Relaxed point defects in Al2BeO4 (Pnma)

Each is one defect in a periodic cell, named by the atoms that it adds and removes. Nearby atoms may have rearranged, and its site needn't be the most stable one. Unless it was free, the lattice is the bulk crystal's, which may come from another functional.

One interstitial Na atom (Al32Be16NaO64, charge -1), loosely relaxed in r2SCAN:
113
Lattice="0 -5.473 -8.8445 0 5.473 -8.8445 9.4032 -5.473 0" pbc="T T T"
Al 7.29 -4.09 -15.487
Al 4.697 -2.762 -15.509
Al 2.141 -1.353 -15.499
O 5.732 -4.025 -14.574
O 7.871 -5.558 -14.431
O 7.845 -2.654 -14.419
O 0.616 -1.355 -14.432
O 3.174 -0.055 -14.35
O 3.102 -2.503 -14.349
O 5.322 -1.362 -14.345
O 0.821 1.355 -14.215
Be 3.819 -1.334 -13.563
Al 9.376 -5.479 -13.279
Al 9.361 -2.743 -13.291
Al 6.841 -1.36 -13.271
Be 5.668 -4.095 -13.027
O 8.511 -6.823 -12.352
O 4.22 -4.119 -12.319
O 6.3 -5.388 -12.2
O 6.285 -2.802 -12.188
O 8.77 -4.106 -12.128
O 1.519 0.097 -12.145
O 1.291 -2.71 -12.004
O 3.832 -1.384 -11.993
Be 0.553 -4.105 -11.351
Be 0.856 1.375 -11.361
Na 2.579 -4.104 -11.262
Al 4.798 -5.507 -11.097
Al 4.788 -2.708 -11.09
Al 2.083 -1.328 -11.081
Al 4.681 0 -11.065
Al 7.284 -4.097 -11.037
Be 8.533 -6.837 -10.788
Be 8.538 -1.366 -10.782
O 5.575 1.369 -10.17
O 5.569 -4.102 -10.129
O 7.881 -8.13 -10.021
O 7.865 -5.55 -9.985
O 7.86 -2.649 -9.977
O 0.616 -1.332 -9.952
O 7.879 -0.072 -10.012
O 3.129 2.847 -9.95
O 5.345 -6.85 -9.917
O 3.199 -5.53 -9.89
O 3.191 -2.656 -9.888
O 5.329 -1.352 -9.917
O 3.144 -0.091 -9.939
O 0.617 4.067 -9.94
O 0.817 -4.09 -9.773
O 0.837 1.371 -9.793
Be 3.831 -6.834 -9.15
Be 3.816 -1.353 -9.121
Al 9.391 -8.194 -8.85
Al 2.564 1.385 -8.882
Al 6.846 -6.823 -8.833
Al 9.395 -5.467 -8.839
Al 9.391 -2.736 -8.838
Al 6.838 -1.349 -8.825
Al 2.567 -4.098 -8.745
Be 5.575 -4.089 -8.559
Be 5.629 1.411 -8.614
O 4.163 1.481 -8.018
O 8.533 -6.838 -7.921
O 8.542 -1.356 -7.909
O 6.284 -8.265 -7.81
O 6.24 -5.37 -7.783
O 4.096 -4.092 -7.771
O 6.228 -2.798 -7.778
O 6.249 0.109 -7.805
O 8.78 -9.574 -7.714
O 1.537 -5.378 -7.706
O 8.761 -4.098 -7.708
O 1.532 -2.833 -7.702
O 1.52 0.081 -7.71
O 1.531 2.653 -7.714
O 3.859 -6.818 -7.591
O 3.82 -1.335 -7.549
Be 0.841 -4.106 -6.92
Be 0.851 1.365 -6.937
Al 4.674 0.128 -6.662
Al 4.709 -5.465 -6.634
Al 7.258 -4.102 -6.608
Al 4.706 -2.701 -6.626
Al 2.093 -1.403 -6.606
Be 8.478 -6.854 -6.359
Be 8.524 -1.359 -6.351
O 5.571 -4.095 -5.703
O 7.847 -5.557 -5.58
O 7.859 -2.638 -5.587
O 0.508 -1.431 -5.634
O 3.216 -2.806 -5.526
O 5.266 -1.317 -5.48
O 0.881 1.362 -5.381
Al 2.917 1.159 -5.236
O 2.629 -0.563 -5.086
Be 3.747 -1.494 -4.67
Al 2.548 -4.129 -4.457
Al 0.03 -0.033 -4.451
Al 6.823 -1.364 -4.435
Al 0.015 2.743 -4.446
Be 5.545 -4.103 -4.145
O 8.506 -6.866 -3.5
O 6.199 -5.398 -3.371
O 8.638 -4.095 -3.382
O 6.199 -2.811 -3.376
O 4.048 -4.116 -3.345
O 1.513 -2.833 -3.314
O 3.862 -1.383 -3.106
O 1.221 -0.008 -3.08
Al 7.22 -4.1 -2.238
Al 4.683 -2.743 -2.21
Al 2.082 -1.408 -2.249
Al 9.399 -5.478 -0.012

One interstitial Na atom (Al80Be40NaO160, charge +1), loosely relaxed in r2SCAN:
281
Lattice="-9.4032 -5.473 8.8445 9.4032 -5.473 8.8445 0 5.473 13.2668" pbc="T T T"
Be -0.87 -1.367 2.505
O 0.635 -1.37 3.276
Al 0.002 -2.72 4.424
Al -2.559 -1.371 4.446
Al 0.002 0.001 4.423
O -0.847 -1.364 5.368
O -3.168 -2.82 5.501
O 1.534 -2.814 5.56
O 1.538 0.084 5.556
O -0.624 1.367 5.565
Be 0.876 1.368 6.34
Al -4.704 -2.737 6.633
Al 4.705 -2.735 6.639
Al 2.14 -1.358 6.617
Al -2.154 -4.092 6.669
Be -0.871 -1.367 6.931
O -3.857 -4.104 7.579
O 5.554 -4.108 7.576
O -1.536 -2.649 7.718
O 0.63 -1.37 7.705
O -1.532 -0.084 7.713
O 3.165 -2.656 7.77
O -4.07 -1.371 7.779
O 3.166 -0.088 7.769
O 0.84 -4.102 7.924
O 0.854 1.366 7.902
Be 3.829 -1.371 8.553
Al -9.4 -5.474 8.843
Al -6.841 -4.106 8.822
Al 2.558 -4.092 8.841
Al 0.003 0.002 8.845
Al 0.014 2.735 8.843
Al -0.026 -5.463 8.874
Al -0.003 -2.731 8.854
Al -2.562 -1.369 8.87
Be -3.833 -4.101 9.141
Be 5.577 -4.108 9.139
O -0.849 -1.364 9.79
O -3.17 -5.384 9.924
O 6.239 -5.393 9.92
O -5.333 -4.102 9.912
O 4.075 -4.109 9.915
O -3.168 -2.819 9.924
O 6.238 -2.824 9.919
O -3.164 0.087 9.921
O -7.868 -5.389 9.978
O 1.531 -5.387 9.988
O -0.635 -4.098 10.003
O 1.535 -2.821 9.989
O 1.537 0.084 9.982
O -0.625 1.37 9.988
O -5.551 -1.366 10.114
O 3.852 -1.371 10.113
Be -8.53 -4.106 10.762
Be 0.869 -4.103 10.772
Be 0.875 1.369 10.762
Al 2.139 -1.366 11.034
Al 4.7 -0.002 11.049
Al -4.704 -5.469 11.055
Al 4.709 -5.475 11.062
Al -2.148 -4.105 11.085
Al 7.269 -4.108 11.076
Al -4.703 -2.735 11.055
Al 4.705 -2.739 11.051
Al -4.699 -0.001 11.059
Al -2.133 1.37 11.076
Be -0.876 -1.367 11.348
Be -0.879 -6.839 11.363
O -3.857 -4.102 11.999
O 5.556 -4.107 11.993
O 0.626 -6.839 12.131
O -1.539 -5.553 12.142
O 7.871 -5.558 12.132
O -1.541 -2.651 12.131
O 7.871 -2.655 12.131
O 0.627 -1.369 12.126
O -1.539 -0.082 12.128
O -1.532 2.82 12.134
O 0.634 4.103 12.126
O -4.07 -6.836 12.201
O 5.335 -6.844 12.205
O -6.236 -5.552 12.19
O 3.167 -5.561 12.19
O 3.17 -2.655 12.189
O -6.238 -2.649 12.19
O -4.074 -1.366 12.199
O 5.338 -1.37 12.191
O 3.17 -0.085 12.189
O -8.554 -4.107 12.323
O 0.848 -4.107 12.33
O 0.85 1.371 12.324
Be 3.848 -1.37 12.95
Be -5.568 -6.828 12.975
Be 3.832 -6.844 12.976
Be -5.575 -1.367 12.974
Al -6.843 -4.102 13.244
Al 2.568 -4.117 13.235
Al 2.568 1.38 13.233
Al 0 -8.21 13.272
Al -2.562 -6.841 13.293
Al -0.002 -5.473 13.274
Al -0.016 -2.742 13.258
Al -2.569 -1.369 13.287
Al 6.849 -1.371 13.281
Al -0.014 0.007 13.255
Al 0.004 2.737 13.268
Be -3.835 -4.104 13.56
Be 5.586 -4.118 13.551
Be -3.832 1.368 13.561
O -0.848 -6.84 14.214
O -0.857 -1.367 14.2
O -0.843 4.103 14.211
O -3.166 -8.295 14.345
O -3.169 -5.388 14.345
O 6.244 -5.395 14.343
O -5.334 -4.108 14.332
O 4.08 -4.114 14.325
O -3.17 -2.821 14.342
O 6.249 -2.83 14.328
O -3.168 0.085 14.341
O 4.077 1.376 14.325
O -3.166 2.652 14.344
O 1.536 -8.294 14.403
O 1.535 -5.386 14.411
O -0.627 -4.1 14.422
O -7.866 -2.821 14.401
O 1.54 -2.831 14.382
O 1.539 0.096 14.38
O -0.625 1.366 14.418
O 1.537 2.65 14.408
O -5.551 -6.843 14.537
O 3.853 -6.843 14.536
O -5.55 -1.368 14.535
O 3.868 -1.369 14.515
Be 0.871 -4.108 15.193
Be 0.872 1.372 15.191
Al 2.148 -1.367 15.288
Al 4.73 -2.755 15.442
Al 4.728 0.017 15.443
Al -2.132 -9.577 15.501
Al 2.141 -6.85 15.453
Al -4.705 -5.474 15.479
Al 4.712 -5.482 15.475
Al -2.154 -4.115 15.492
Al 7.277 -4.111 15.502
Al -4.708 -2.74 15.476
Al -7.26 -1.372 15.456
Al -4.706 0.002 15.477
Al -2.151 1.378 15.491
Al 2.143 4.115 15.452
Be -0.872 -6.843 15.773
Be -0.905 -1.368 15.756
O -3.859 -4.108 16.42
O 5.564 -4.11 16.413
O -3.855 1.368 16.422
O 5.561 1.373 16.416
O 0.633 -6.841 16.544
O 0.58 -1.368 16.483
O -1.534 -8.127 16.554
O 3.167 -8.129 16.613
O -4.072 -6.842 16.624
O -1.532 -5.554 16.554
O 3.171 -5.569 16.611
O -6.238 -2.654 16.612
O -1.567 -2.654 16.553
O 3.244 -2.664 16.61
O 7.886 -2.656 16.554
O -4.083 -1.369 16.618
O 5.427 -1.369 16.562
O -6.238 -0.083 16.613
O -1.566 -0.081 16.553
O 3.241 -0.073 16.607
O -1.529 2.817 16.554
O 3.171 2.834 16.611
O 0.849 -9.578 16.748
O 0.856 -4.089 16.766
O 0.857 1.352 16.766
Be 3.836 -6.853 17.397
Be -5.582 -1.368 17.396
Be 4.102 -1.373 17.363
Al 0 -8.213 17.689
Al -2.562 -6.845 17.712
Al 0 -5.491 17.69
Al 2.579 -4.169 17.676
Al -6.84 -4.106 17.666
Al -0.101 -2.782 17.695
Al -2.6 -1.368 17.716
Na 2.107 -1.366 17.743
Al 6.895 -1.368 17.712
Al -0.101 0.046 17.696
Al 2.579 1.433 17.677
Be -3.833 -4.108 17.981
Be 5.583 -4.109 17.977
Be -3.833 1.37 17.985
Be 5.582 1.372 17.979
O -0.85 -6.848 18.633
O -0.864 -1.368 18.631
O 8.572 -1.369 18.636
O -0.628 -9.58 18.831
O 1.535 -8.296 18.823
O -3.17 -5.392 18.764
O 1.533 -5.395 18.825
O -5.333 -4.107 18.755
O -0.65 -4.131 18.837
O 4.074 -4.104 18.763
O -7.863 -2.822 18.825
O -3.169 -2.823 18.766
O 6.241 -2.816 18.755
O -7.864 0.086 18.826
O -3.169 0.085 18.77
O 6.24 0.08 18.755
O -5.332 1.37 18.757
O -0.649 1.394 18.839
O 4.074 1.369 18.764
O 1.495 -2.843 18.914
O 3.893 -1.368 18.944
O 1.495 0.107 18.916
O -5.551 -1.368 18.957
Be 0.853 -4.128 19.63
Be 0.854 1.393 19.632
Al 2.141 -6.852 19.882
Al -2.152 -4.117 19.932
Al -4.705 -2.735 19.897
Al 4.718 -2.738 19.902
Al -7.263 -1.366 19.877
Al -4.707 0.001 19.901
Al 4.72 0.001 19.902
Al 2.129 -1.369 20.11
Be -0.869 -6.846 20.194
Be -0.891 -1.369 20.205
Be 8.539 -1.369 20.198
O -3.856 -4.104 20.838
O 5.553 -4.102 20.842
O 0.631 -6.841 20.968
O -1.535 -5.563 20.98
O 3.165 -5.554 21.035
O -1.543 -2.657 20.978
O -6.237 -2.649 21.032
O -4.074 -1.368 21.044
O 0.597 -1.367 21.03
O 5.344 -1.369 21.047
O -6.237 -0.084 21.035
O -1.543 -0.08 20.979
O 7.871 -0.085 20.976
O 3.175 -2.64 21.064
O 3.175 -0.097 21.064
O 0.839 -4.108 21.188
Be -5.574 -1.365 21.817
Be 3.879 -1.369 21.848
Al 0.004 -8.211 22.11
Al 0 -5.48 22.119
Al 2.556 -4.119 22.106
Al -0.026 -2.745 22.14
Al -2.572 -1.363 22.141
Al 6.854 -1.368 22.138
Be -3.822 -4.094 22.396
O -0.846 -6.845 23.055
O -0.869 -1.367 23.071
O -3.157 -5.382 23.173
O 4.071 -4.102 23.181
O -3.165 -2.817 23.187
O 1.536 -5.39 23.253
O -0.631 -4.111 23.267
O 1.531 -2.822 23.253
O -5.549 -1.366 23.379
O 3.859 -1.37 23.395
Be 0.874 -4.107 24.039
Al -4.694 -2.728 24.319
Al 4.702 -2.74 24.332
Al 2.135 -1.37 24.309
Al -2.133 -4.101 24.354
Be -0.858 -6.843 24.615
O 0.64 -6.841 25.391
O -1.519 -5.556 25.4
O -1.537 -2.652 25.408
O 3.166 -2.652 25.46
O 0.853 -4.103 25.597
Al 0.013 -5.472 26.535
Al 2.565 -4.104 26.512
O -0.627 -4.106 27.68
Be 0.875 -4.105 28.454
